Relaxed surfaces of BaLu2O4 (Pnma)

Miller indices refer to the conventional cell with roughly a = 10.3 Å, b = 3.4 Å, c = 11.9 Å. A slab's termination, or an adsorbate's site, needn't be the most stable one. Unless it was free, the lattice is the bulk crystal's, which may come from another functional.

A (213) slab (20 Ba, 40 Lu and 80 O atoms), relaxed in r2SCAN:
140
Lattice="12.318 0 0 5.56 14.6338 0 0 0 28.6652" pbc="T T F"
O 11.359 11.635 8.205
O 13.89 13.142 8.923
Ba 4.962 10.141 9.048
Lu 9.521 11.208 9.029
O 3.513 7.823 9.1
Ba 2.188 3.156 9.317
O 11.842 6.2 9.3
Lu 13.138 11.193 9.317
Ba 11.621 14.206 9.332
Lu 13.692 7.173 9.398
O 7.297 11.222 9.415
O 6.711 8.255 9.493
Lu 5.287 6.634 9.696
Ba 9.263 6.778 9.681
O 10.604 0.766 9.817
O 4.042 4.725 9.751
O 6.916 5.179 9.755
O 13.023 9.037 9.931
O 4.362 1.717 9.991
Lu 5.807 3.326 10.142
O 9.412 12.959 10.096
O 11.971 3.315 10.27
O 9.649 9.512 10.278
Lu 15.432 13.498 10.31
Lu 9.794 2.592 10.42
O 7.596 2.129 10.627
O 15.008 11.264 10.669
Lu 7.345 12.872 10.852
Lu 7.55 9.513 11.048
O 12.086 11.544 11.108
Lu 11.867 5.198 11.267
O 13.999 6.195 11.262
O 5.216 13.055 11.365
O 9.752 4.604 11.491
Lu 11.492 9.327 11.539
Ba 12.516 1.254 11.579
Ba 15.28 8.876 11.62
O 5.428 9.682 11.736
O 4.945 6.672 11.787
O 2.302 3.087 11.924
Lu 3.48 5.031 11.938
O 14.232 13.865 12.015
O 5.182 3.541 12.142
O 11.073 7.282 12.127
Lu 3.919 1.552 12.178
O 7.585 11.411 12.286
O 8.053 14.497 12.291
O 10.004 1.886 12.422
Ba 7.376 5.237 12.39
Ba 10.198 12.543 12.534
Lu 7.767 1.173 12.643
O 7.804 7.951 12.554
Lu 13.759 11.791 12.578
O 5.702 0.463 12.968
O 13.141 9.637 13.032
Lu 5.373 11.473 12.987
Lu 5.723 8.037 13.375
O 10.291 9.903 13.36
O 12.134 4.469 13.458
Lu 10.034 3.678 13.639
Ba 13.33 7.063 13.841
Lu 9.668 7.746 13.776
O 15.617 11.508 13.801
O 7.89 2.985 13.905
Ba 16.159 14.389 13.927
Lu 1.613 3.327 14.135
O 3.069 5.019 14.097
O 3.576 8.033 14.117
O 12.358 12.245 14.236
O 12.738 1.416 14.302
O 3.286 1.856 14.364
O 9.227 5.66 14.43
O 5.691 9.873 14.548
Lu 7.654 14.579 14.53
O 6.197 12.886 14.568
Ba 5.426 3.517 14.738
O 8.134 0.287 14.76
Ba 8.254 10.842 14.824
O 5.968 6.398 14.864
Lu 11.916 10.16 14.889
Lu 11.55 14.228 15.026
O 9.451 13.437 15.207
O 11.294 8.003 15.306
Lu 15.862 9.869 15.29
O 8.443 8.269 15.633
O 10.323 2.809 15.698
Lu 3.894 6.433 15.678
Lu 8.258 2.099 16.023
Ba 11.387 5.363 16.131
Lu 7.826 6.114 16.087
O 13.781 9.955 16.111
O 6.02 1.386 16.243
Ba 14.209 12.669 16.275
O 13.532 3.409 16.374
O 14 6.494 16.379
Lu 12.106 1.72 16.487
O 10.512 10.623 16.538
O 16.403 14.364 16.523
O 1.405 0.185 16.741
O 7.352 4.041 16.65
Lu 5.787 12.875 16.727
O 3.839 8.223 16.93
O 4.322 11.234 16.878
Ba 6.304 9.029 17.045
Ba 3.508 2.018 17.086
Lu 10.093 8.579 17.126
O 11.833 13.301 17.174
O 4.051 4.851 17.3
O 7.585 11.71 17.403
Lu 9.717 12.708 17.398
O 9.498 6.362 17.558
Lu 14.034 8.392 17.617
Lu 1.922 5.034 17.813
O 8.429 1.143 18.038
O 6.576 6.641 17.997
Lu 6.23 0.68 18.246
Lu 6.153 4.408 18.355
O 11.936 8.394 18.387
O 9.614 14.591 18.395
Lu 15.778 14.579 18.523
O 12.173 4.947 18.57
O 11.662 1.554 18.674
O 8.562 8.869 18.734
O 5.421 2.506 18.848
O 14.669 12.726 18.91
O 5.225 13.181 18.914
Ba 12.322 11.128 18.985
Lu 16.298 11.272 18.969
O 14.287 6.683 19.25
O 14.874 9.651 19.173
Ba 1.519 0.115 19.348
Ba 9.964 3.7 19.333
Lu 8.446 6.712 19.348
Lu 7.893 10.733 19.267
O 9.743 11.706 19.365
Lu 12.063 6.698 19.636
Ba 4.305 7.765 19.617
O 5.754 10.083 19.565
O 7.695 4.764 19.742
O 10.226 6.27 20.46

A (112) slab (16 Ba, 32 Lu and 64 O atoms), relaxed in r2SCAN with the first 42 atoms held:
112
Lattice="10.8392 0 0 2.1062 13.5481 0 0 0 26.9243" pbc="T T F"
O 8.257 2.439 11.39
Ba 3.2 2.341 11.473
Lu 10.338 1.632 11.731
O 1.373 0.396 11.764
Lu 11.447 8.423 11.761
Lu 5.444 5.38 11.925
Lu 6.554 12.119 11.927
Lu 6.391 1.429 12.17
Lu 7.501 8.168 12.173
Lu 1.498 5.125 12.336
O 11.572 13.152 12.333
Lu 2.608 11.916 12.367
Ba 9.745 11.207 12.625
O 4.688 11.109 12.707
O 5.491 3.378 12.884
Ba 3.799 8.343 12.907
O 4.471 0.501 12.975
O 7.319 6.033 12.975
O 9.581 8.329 13.034
O 12.347 10.093 12.995
O 1.475 7.062 13.371
O 10.417 4.965 13.554
O 10.384 1.934 13.93
O 2.311 3.698 13.89
O 4.573 5.994 13.95
O 7.421 11.525 13.95
Ba 8.093 3.683 14.018
O 6.401 8.649 14.04
O 7.204 0.918 14.217
Ba 2.147 0.82 14.299
Lu 9.284 0.111 14.558
Lu 10.394 6.902 14.588
O 2.426 12.423 14.591
Lu 4.391 3.858 14.752
Lu 5.501 10.598 14.754
Lu 6.448 6.647 15
Lu 7.444 13.456 14.997
Lu 11.284 3.604 15.163
Lu 12.394 10.395 15.194
O 10.519 11.631 15.16
O 3.635 9.588 15.534
Ba 8.692 9.686 15.452
Ba 10.383 6.456 8.058
O 1.441 8.053 8.076
O 7.248 1.14 8.398
Ba 4.151 3.907 8.429
O 1.63 4.938 8.404
O 6.733 8.935 8.429
O 4.45 6.43 8.486
O 8.602 11.718 8.621
O 9.385 4.028 8.795
O 2.367 1.941 8.933
Lu 0.538 3.178 9.055
Lu 5.574 0.008 9.216
Lu 6.363 6.964 9.22
Lu 1.567 9.792 9.154
Ba 10.837 12.897 9.337
Lu 7.558 2.934 9.448
Lu 2.567 6.644 9.435
Lu 8.436 9.762 9.389
O 10.558 1.153 9.582
Lu 1.61 0.051 9.652
Ba 4.983 10.054 9.746
O 2.654 11.65 9.697
O 6.556 4.868 9.958
O 5.715 12.712 9.959
O 8.42 7.544 10.133
O 5.467 2.051 10.214
O 10.628 9.868 10.206
O 2.568 8.683 10.558
O 11.482 6.515 10.737
O 3.362 5.201 11.111
O 5.629 7.545 11.123
O 8.487 13.054 11.148
O 0.616 3.435 11.153
Ba 9.177 5.301 11.158
O 7.415 10.18 11.199
O 4.477 1.847 15.726
O 6.263 4.482 15.801
Ba 2.715 6.725 15.766
O 8.53 6.825 15.814
O 11.277 8.592 15.771
O 5.512 12.521 15.777
O 11.249 5.512 16.187
O 9.324 3.344 16.366
O 1.264 2.159 16.719
O 6.425 9.976 16.71
O 3.472 4.483 16.792
O 5.336 7.159 16.967
O 8.284 12.863 16.965
O 9.239 0.377 17.227
Ba 6.909 1.973 17.178
O 12.173 10.874 17.343
Lu 10.282 11.976 17.272
Lu 3.456 2.265 17.535
Lu 9.325 5.382 17.49
Lu 4.335 9.093 17.476
Ba 3.162 12.678 17.587
Lu 5.529 5.063 17.704
Lu 6.319 12.019 17.708
Lu 10.325 2.235 17.77
Lu 11.354 8.849 17.869
O 9.525 10.086 17.992
O 2.507 7.998 18.129
O 3.29 0.308 18.303
O 7.442 5.597 18.439
O 5.159 3.091 18.495
O 10.263 7.088 18.521
Ba 7.741 8.119 18.495
O 4.644 10.887 18.526
O 10.452 3.974 18.848
Ba 1.51 5.571 18.866

A (012) slab (16 Ba, 32 Lu and 64 O atoms), relaxed in r2SCAN:
112
Lattice="10.2992 0 0 0 13.7109 0 0 0 28.4267" pbc="T T F"
O 6.017 0.298 8.117
Ba 7.691 12.117 8.249
O 5.523 11.106 8.331
O 4.103 8.059 8.524
Ba 2.216 2.851 8.802
O 5.276 4.104 9.03
Lu 5.871 9.116 9.114
Lu 5.867 2.073 9.199
O 2.382 5.263 9.162
Lu 4.331 6.092 9.251
Lu 4.583 12.742 9.278
O 7.992 9.76 9.415
O 9.64 6.625 9.478
O 10.197 3.445 9.672
Ba 7.822 4.983 9.779
O 6.369 7.046 9.848
O 1.067 0.616 9.907
O 4.364 1.153 10.256
Ba 2.558 8.908 10.277
O 2.978 11.728 10.434
Lu 0.762 5.381 10.527
Lu 9.308 8.4 10.489
Lu 9.553 1.596 10.556
O 7.316 1.988 10.719
Lu 0.869 12.308 10.781
O 5.827 12.499 10.937
O 5.184 9.465 11.11
O 9.134 13.124 11.146
O 0.226 10.244 11.242
O 3.987 6.51 11.36
O 0.734 7.304 11.723
Ba 7.716 10.98 11.784
O 2.175 3.967 11.931
Lu 5.942 7.48 11.937
Lu 5.872 0.654 12.062
Ba 2.548 1.233 12.128
O 8.098 8.08 12.236
Lu 4.326 11.248 12.186
Lu 4.257 4.516 12.296
O 9.563 4.862 12.272
O 10.081 1.846 12.571
O 6.248 5.416 12.717
O 1.142 12.651 12.833
O 4.936 2.521 12.939
Ba 7.651 3.335 13.233
O 4.389 13.219 13.22
Lu 9.553 6.764 13.322
O 2.932 10.03 13.365
Lu 9.45 13.601 13.359
Lu 0.705 3.713 13.504
Lu 0.768 10.444 13.502
Ba 2.574 7.253 13.571
O 7.291 0.314 13.66
O 5.833 10.822 13.798
O 5.297 7.84 14.057
O 9.111 11.452 14.072
O 3.962 4.952 14.355
O 0.147 8.563 14.369
O 0.684 5.581 14.629
O 2.142 2.379 14.766
Lu 5.917 5.96 14.924
Ba 7.723 9.151 14.856
Lu 5.854 12.691 14.922
Lu 4.301 2.803 15.068
O 8.081 6.374 15.062
Lu 4.403 9.64 15.105
O 9.538 3.185 15.206
Ba 2.501 13.068 15.194
O 10.085 0.172 15.488
O 6.292 3.752 15.594
O 1.098 10.987 15.71
O 4.931 0.847 15.856
Lu 9.407 11.888 16.131
Lu 9.476 5.156 16.241
O 2.949 8.324 16.191
O 4.414 11.542 16.155
Ba 7.698 1.46 16.298
Lu 0.722 2.038 16.365
Lu 0.792 8.923 16.49
O 7.325 12.437 16.496
Ba 2.566 5.424 16.643
O 5.883 9.099 16.704
O 9.137 9.894 17.067
O 5.375 6.16 17.185
O 3.984 3.279 17.281
O 0.035 6.939 17.316
O 0.677 3.905 17.489
Lu 6.019 4.096 17.646
O 2.166 0.705 17.708
Lu 4.404 1.096 17.87
Lu 4.158 8.004 17.938
Lu 5.912 11.023 17.899
O 8.127 4.676 17.993
Ba 7.707 7.495 18.149
O 9.514 1.54 18.17
O 6.217 2.077 18.52
O 1.219 9.357 18.579
Ba 2.673 11.42 18.647
O 5.047 12.959 18.755
O 4.49 9.779 18.949
O 2.842 6.644 19.012
Lu 9.733 3.662 19.149
Lu 0.717 0.619 19.227
Lu 9.48 10.312 19.175
Lu 0.721 7.288 19.313
O 7.531 11.14 19.264
O 0.127 12.3 19.396
Ba 7.366 13.553 19.625
O 9.253 8.344 19.902
O 0.373 5.298 20.096
Ba 2.542 4.287 20.178
O 0.867 2.395 20.31

A (312) slab (20 Ba, 40 Lu and 80 O atoms), relaxed in r2SCAN:
140
Lattice="13.7109 0 0 -4.9952 13.5593 0 0 0 27.2077" pbc="T T F"
O 9.838 1.685 8.006
Ba 11.044 3.95 8.237
Ba -2.514 10.829 8.418
O 10.206 6.521 8.504
O 3.232 7.3 8.455
O 12.862 0.289 8.812
O -0.165 3.442 8.849
Lu 1.386 8.245 8.793
Lu 8.738 8.269 8.848
O -0.61 9.183 8.841
O -2.731 13.291 8.771
Lu 7.921 1.815 8.912
Lu 0.824 1.532 8.964
Ba 2.508 4.795 9.03
O 8.238 10.277 9.006
Lu 10.957 0.569 9.527
O 0.442 6.606 9.476
O 5.873 1.733 9.614
O 5.137 5.136 9.555
Ba 3.197 11.483 9.579
Lu 4.045 0.476 9.718
O 2.813 2.322 9.669
Lu 4.934 7.223 9.75
Lu -1.674 7.313 9.761
O 0.391 12.186 9.799
O 8.243 3.443 10.088
O 7.14 7.835 10.121
O 10.31 8.642 10.066
O 4.748 9.537 10.066
O 8.692 0.521 10.322
O 1.828 9.305 10.55
Ba 9.123 12.354 10.619
Lu 6.712 10.155 10.657
O 11.183 2.246 10.781
Lu 5.922 3.657 10.845
Ba 8.897 5.728 10.847
Lu -0.142 10.347 10.846
Lu -0.701 3.62 10.967
O -1.987 5.445 10.962
O 6.17 12.317 10.955
O 0.469 1.62 11.068
O -2.224 11.095 11.108
O 3.972 7.108 11.666
O -1.086 8.414 11.657
Lu 2.412 2.41 11.828
O 1.2 4.279 11.802
Ba 1.533 13.542 11.839
O 3.731 0.525 11.856
Lu 9.2 2.291 11.865
Ba 1.187 6.848 11.986
Lu 3.626 9.243 12.02
Lu -3.167 9.243 12.077
O 4.213 3.613 12.16
O 8.488 10.11 12.183
O 3.151 11.438 12.233
O 6.599 5.306 12.312
O 7.101 2.472 12.586
O 5.557 9.938 12.686
O 0.163 11.162 12.88
Lu 5.112 12.123 12.947
Ba 12.57 0.898 12.959
O 9.528 4.125 12.966
Lu -1.792 12.232 13.019
O 10.041 7.336 13.13
Ba 7.156 7.791 13.068
O -1.193 3.56 13.203
Lu 4.504 5.529 13.193
Lu 11.338 5.517 13.16
O -3.943 12.895 13.282
O 9.713 0.754 13.357
O 2.333 8.981 13.85
O -2.717 10.399 13.926
Lu 0.708 4.218 14.047
Lu 7.542 4.206 14.014
O -0.472 6.175 14.005
Ba 4.89 1.944 14.14
O 2.005 2.399 14.078
O 2.518 5.61 14.242
Ba -0.524 8.837 14.249
Lu 8.843 11.063 14.189
Lu 1.939 11.172 14.261
O 6.888 12.133 14.327
O 1.493 13.356 14.522
O 4.944 7.263 14.622
O 5.447 4.429 14.896
O 7.833 6.122 15.048
O 3.899 11.856 14.975
O -1.437 13.185 15.025
Lu 1.502 0.492 15.13
Lu 8.42 0.492 15.187
Ba 10.859 2.887 15.221
Lu 2.846 7.444 15.343
O 10.846 5.456 15.405
Lu 9.633 7.325 15.38
O 8.315 9.21 15.352
Ba 5.518 9.753 15.369
O 8.074 2.627 15.542
O 13.132 1.321 15.551
O -2.134 8.115 16.139
O -4.437 12.199 16.1
O 0.322 4.291 16.246
Lu -0.964 6.115 16.24
O 0.88 10.977 16.253
Ba 3.149 4.007 16.361
Lu 6.124 6.078 16.362
O 0.863 7.489 16.427
Lu 7.193 12.947 16.362
Ba -2.072 10.941 16.588
Lu 0.338 13.14 16.55
O 10.218 0.43 16.658
O 3.353 9.214 16.886
O 7.298 0.198 17.142
O 1.735 1.093 17.142
O 4.906 1.9 17.087
O 3.803 6.292 17.12
Lu 0.009 2.422 17.447
O 6.659 11.109 17.409
Lu 7.112 2.512 17.458
O 9.232 7.413 17.539
Lu 8.001 9.259 17.49
O 6.173 8.002 17.593
Ba 3.853 11.811 17.629
O 11.604 3.129 17.731
O 6.909 4.599 17.653
Lu 1.089 9.166 17.68
Ba 9.538 4.94 18.177
Lu -2.489 8.204 18.243
O -1.187 13.017 18.202
Lu 4.125 7.92 18.296
O 12.656 0.552 18.367
Lu 3.308 1.466 18.36
Lu 10.659 1.49 18.415
O -1.5 6.294 18.359
O -0.817 9.447 18.395
O 9.782 10.004 18.436
O 1.84 3.214 18.704
O 8.814 2.435 18.753
Ba -4.147 12.465 18.79
Ba 1.002 5.785 18.971
O 2.207 8.05 19.202

A (210) slab (16 Ba, 32 Lu and 64 O atoms), relaxed in r2SCAN with the first 44 atoms held:
112
Lattice="11.9302 0 0 0 12.318 0 0 0 26.9686" pbc="T T F"
Ba 10.142 1.658 11.386
Ba 7.754 7.817 11.386
Lu 1.316 4.146 11.774
Lu 7.252 4.096 11.807
O 11.05 4.166 11.761
Lu 4.649 10.305 11.774
O 6.845 10.325 11.761
Lu 10.644 10.255 11.807
Lu 1.287 0.21 12.336
Lu 4.678 6.369 12.336
O 5.085 0.14 12.382
Lu 7.281 0.16 12.369
O 0.88 6.299 12.382
Lu 10.614 6.319 12.369
Ba 4.176 2.648 12.757
Ba 1.789 8.807 12.757
O 8.56 5.527 12.889
O 9.336 11.686 12.889
O 7.801 2.265 13.008
O 10.094 8.424 13.008
O 5.751 4.719 13.419
O 0.214 10.878 13.419
O 11.716 1.44 13.55
O 6.179 7.599 13.55
O 1.836 3.894 13.96
O 4.129 10.053 13.96
O 2.594 0.632 14.08
O 3.371 6.791 14.08
Ba 10.142 3.511 14.211
Ba 7.754 9.67 14.211
Lu 7.252 5.949 14.632
Lu 1.316 5.999 14.599
O 11.05 6.019 14.586
Lu 10.644 12.108 14.632
Lu 4.649 12.158 14.599
O 6.845 12.178 14.586
O 5.085 1.993 15.207
Lu 7.281 2.013 15.194
Lu 1.287 2.063 15.161
O 0.88 8.152 15.207
Lu 4.678 8.222 15.161
Lu 10.614 8.172 15.194
Ba 4.176 4.501 15.582
Ba 1.789 10.66 15.582
O 6.279 3.779 8.039
O 11.616 9.938 8.039
Ba 7.1 6.099 8.207
Ba 10.795 12.258 8.207
O 1.494 0.241 8.582
O 4.471 6.4 8.582
O 3.283 2.905 8.676
O 2.683 9.064 8.676
O 11.016 2.41 8.885
O 6.879 8.569 8.885
Lu 1.313 2.354 9.087
Lu 4.653 8.513 9.087
Lu 7.234 2.383 9.197
Lu 10.662 8.542 9.197
Lu 4.599 4.356 9.399
Lu 1.366 10.515 9.399
Ba 3.997 0.589 9.596
O 0.812 4.485 9.619
Ba 1.969 6.748 9.596
O 5.153 10.644 9.619
Lu 10.625 4.404 9.688
Lu 7.27 10.563 9.688
O 7.746 0.37 9.972
O 10.149 6.529 9.972
O 8.588 3.623 10.112
O 9.308 9.782 10.112
O 5.799 2.785 10.629
O 0.166 8.944 10.629
O 6.276 5.736 10.757
O 11.619 11.895 10.757
O 1.75 2.059 11.191
O 4.215 8.218 11.191
O 3.373 4.914 11.253
O 2.592 11.073 11.253
O 9.338 1.245 15.715
O 8.557 7.404 15.715
O 7.715 4.1 15.778
O 10.18 10.259 15.778
O 0.311 0.423 16.211
O 5.654 6.582 16.211
O 11.764 3.374 16.34
O 6.131 9.533 16.34
O 2.622 2.536 16.857
O 3.343 8.695 16.857
O 1.781 5.789 16.997
O 4.184 11.948 16.997
O 6.777 1.674 17.349
Lu 4.66 1.755 17.281
O 11.118 7.833 17.349
Lu 1.305 7.914 17.281
Ba 9.962 5.57 17.373
Ba 7.934 11.729 17.373
Lu 10.564 1.803 17.57
Lu 7.331 7.962 17.57
Lu 1.269 3.776 17.772
Lu 4.697 9.935 17.772
Lu 7.278 3.805 17.882
Lu 10.618 9.964 17.882
O 5.051 3.749 18.083
O 0.914 9.908 18.083
O 9.248 3.254 18.293
O 8.648 9.413 18.293
O 7.459 5.918 18.387
O 10.437 12.077 18.387
Ba 1.135 0.06 18.762
Ba 4.83 6.219 18.762
O 0.314 2.38 18.929
O 5.651 8.539 18.929

A (212) slab (16 Ba, 32 Lu and 64 O atoms), relaxed in r2SCAN with the first 47 atoms held:
112
Lattice="12.318 0 0 3.7067 13.2003 0 0 0 27.2721" pbc="T T F"
Ba 5.365 3.137 11.466
O 8.426 7.974 11.508
O 13.76 9.672 11.713
Lu 3.866 6.143 11.802
Lu 5.77 12.755 11.844
O 10.498 10.409 11.929
O 11.859 13.142 11.977
Lu 7.803 5.929 12.322
O 4.339 11.11 12.262
Lu 9.706 12.488 12.34
Ba 11.524 5.295 12.488
O 14.032 6.276 12.538
O 10.277 2.665 12.573
O 3.846 8.133 12.73
O 7.601 11.745 12.695
Ba 6.354 9.115 12.78
Lu 8.172 1.921 12.928
Lu 10.075 8.481 12.945
O 1.221 3.299 13.006
O 6.019 1.267 13.291
O 7.38 4 13.338
Lu 12.108 1.654 13.424
Lu 14.012 8.266 13.466
O 4.118 4.737 13.555
O 9.452 6.435 13.76
Ba 12.513 11.273 13.802
O 1.44 0.221 13.943
O 14.585 12.979 13.878
Ba 3.511 1.928 14.019
O 6.572 6.765 14.061
O 11.906 8.463 14.266
Lu 2.013 4.934 14.355
Lu 3.916 11.546 14.397
O 8.644 9.2 14.482
O 10.005 11.933 14.53
O 14.803 9.901 14.815
Lu 5.949 4.72 14.875
Lu 7.853 11.279 14.893
Ba 9.67 4.086 15.041
O 8.424 1.455 15.126
O 12.178 5.067 15.091
O 5.747 10.536 15.248
O 1.993 6.924 15.283
Ba 4.501 7.906 15.333
Lu 6.319 0.712 15.481
Lu 8.222 7.272 15.498
O 11.686 2.09 15.559
O 5.003 5.566 8.023
Lu 3.679 4.024 8.485
Ba 7.276 4.46 8.642
Ba 0.329 0.757 8.658
O 2.278 2.3 8.707
O 7.647 6.991 8.697
O 5.142 2.693 8.881
O 10.13 9.183 9.111
Lu 5.618 7.222 9.303
O 10.071 1.228 9.425
Lu 3.926 0.887 9.481
O 12.468 11.655 9.606
O 6.197 12.545 9.626
Lu 9.445 7.289 9.826
Ba 7.97 10.4 9.799
Lu 7.916 0.379 9.892
Ba 13.383 6.476 9.894
O 3.392 7.448 10.039
O 12.119 3.936 10.208
O 5.593 9.206 10.175
O 9.458 13.081 10.152
O 3.053 4.533 10.419
Lu 11.718 9.826 10.377
Lu 10.074 3.08 10.502
O 9.22 5.168 10.599
O 7.894 2.474 10.698
Lu 1.576 2.939 10.92
O 5.924 5.921 11.011
O 11.364 7.59 11.078
Lu 3.597 9.345 11.056
O 0.418 1.01 11.235
Ba 14.362 12.444 11.214
O 3.285 1.482 11.373
O 4.091 0.1 15.738
Lu 10.241 0.366 15.829
O 5.488 2.782 15.809
Lu 12.164 7.213 16.044
O 2.217 3.64 16.166
O 7.605 5.172 16.256
O 12.868 11.779 16.321
O 15.577 12.227 16.395
O 4.7 5.606 16.593
O 10.076 7.013 16.674
Lu 12.452 3.88 16.76
Lu 14.469 10.333 16.843
Ba 1.47 0.644 16.942
O 6.756 7.935 17.045
Ba 10.706 10.555 16.992
O 8.171 10.786 16.991
O 13.025 8.761 17.301
Lu 4.197 3.421 17.354
Lu 6.049 10.085 17.363
O 6.446 0.035 17.523
O 10.362 3.79 17.545
O 3.89 9.221 17.542
O 12.469 5.75 17.869
Lu 6.556 5.935 17.948
Lu 8.047 12.888 17.855
Ba 2.501 6.977 18.04
O 3.529 1.623 18.175
Ba 7.748 2.854 18.264
Lu 10.206 5.705 18.296
O 6.098 11.955 18.279
O 5.714 4.074 18.674
O 8.314 5.465 19.07

A (302) slab (16 Ba, 32 Lu and 64 O atoms), relaxed in r2SCAN with the first 44 atoms held:
112
Lattice="3.3786 0 0 0 41.2948 0 0 0 27.3296" pbc="T T F"
O 2.534 34.324 11.595
Lu 0.845 12.14 11.992
Lu 0.845 32.842 12.029
Ba 0.845 36.372 11.996
Ba 2.534 15.762 12.062
Lu 2.534 39.778 12.121
Lu 0.845 1.517 12.233
O 0.845 9.887 12.196
Lu 2.534 19.135 12.187
Lu 0.845 22.159 12.167
O 2.534 31.408 12.158
Lu 2.534 8.452 12.325
Ba 0.845 25.533 12.293
Ba 2.534 4.923 12.358
Lu 2.534 29.155 12.363
O 0.845 6.971 12.759
O 2.534 23.313 13.129
O 0.845 20.244 13.241
O 2.534 0.397 13.296
O 0.845 38.946 13.297
O 2.534 12.392 13.473
O 2.534 27.263 13.479
O 0.845 3.085 13.857
O 0.845 29.509 13.851
O 0.845 15.08 14.033
O 2.534 17.827 14.033
O 2.534 36.528 14.088
O 0.845 33.459 14.201
O 2.534 8.507 14.571
Lu 0.845 7.025 15.004
Ba 0.845 10.554 14.971
Lu 0.845 27.618 14.967
Ba 2.534 31.24 15.037
O 2.534 5.591 15.134
Lu 2.534 13.961 15.097
Lu 0.845 37.637 15.142
Lu 0.845 16.994 15.209
O 0.845 25.364 15.171
Lu 2.534 34.613 15.163
Lu 2.534 3.337 15.338
Ba 2.534 20.4 15.334
Lu 2.534 23.93 15.301
Ba 0.845 41.01 15.268
O 0.845 22.448 15.735
O 0.845 25.423 8.249
O 2.534 5.66 8.316
O 2.534 39.044 8.285
O 0.845 12.725 8.385
O 2.534 28.492 8.402
O 0.845 2.366 8.559
O 2.534 18.849 8.649
Ba 2.534 0.344 8.927
Ba 0.845 20.69 9.05
Lu 0.845 17.312 9.138
Lu 0.845 27.434 9.133
Lu 2.534 3.628 9.206
O 2.534 15.981 9.196
Lu 2.534 24.57 9.232
O 0.845 35.802 9.197
Lu 0.845 38.136 9.169
Lu 0.845 6.546 9.273
Ba 0.845 10.277 9.279
Lu 2.534 13.602 9.319
Ba 2.534 30.685 9.381
Lu 2.534 34.451 9.482
O 0.845 32.887 9.634
O 2.534 8.024 10.028
O 0.845 23.418 10.283
O 0.845 4.772 10.364
O 2.534 26.284 10.421
O 2.534 11.71 10.555
O 2.534 37.974 10.787
O 0.845 29.05 10.881
O 0.845 40.775 10.925
O 0.845 14.072 10.97
O 2.534 2.344 11.116
O 2.534 21.038 11.076
O 0.845 18.048 11.162
O 0.845 13.133 16.214
O 2.534 38.724 16.168
O 0.845 35.734 16.253
O 2.534 1.406 16.36
O 2.534 15.997 16.405
O 2.534 27.723 16.449
O 0.845 18.798 16.543
O 0.845 3.768 16.775
O 0.845 30.488 16.908
O 2.534 10.706 16.965
O 2.534 33.354 17.047
O 0.845 7.454 17.302
O 2.534 23.885 17.696
Lu 0.845 22.322 17.847
Ba 0.845 26.087 17.948
Lu 0.845 1.875 18.01
Ba 2.534 5.2 18.05
Lu 2.534 8.932 18.057
Lu 0.845 11.849 18.123
O 2.534 20.97 18.132
Lu 0.845 32.202 18.098
O 0.845 40.791 18.134
Lu 2.534 18.636 18.161
Lu 2.534 29.338 18.196
Lu 2.534 39.46 18.192
Ba 2.534 36.082 18.28
Ba 0.845 15.133 18.403
O 0.845 37.923 18.681
O 2.534 13.112 18.771
O 2.534 2.752 18.945
O 0.845 28.28 18.928
O 0.845 9.817 19.013
O 0.845 17.728 19.045
O 2.534 31.349 19.08
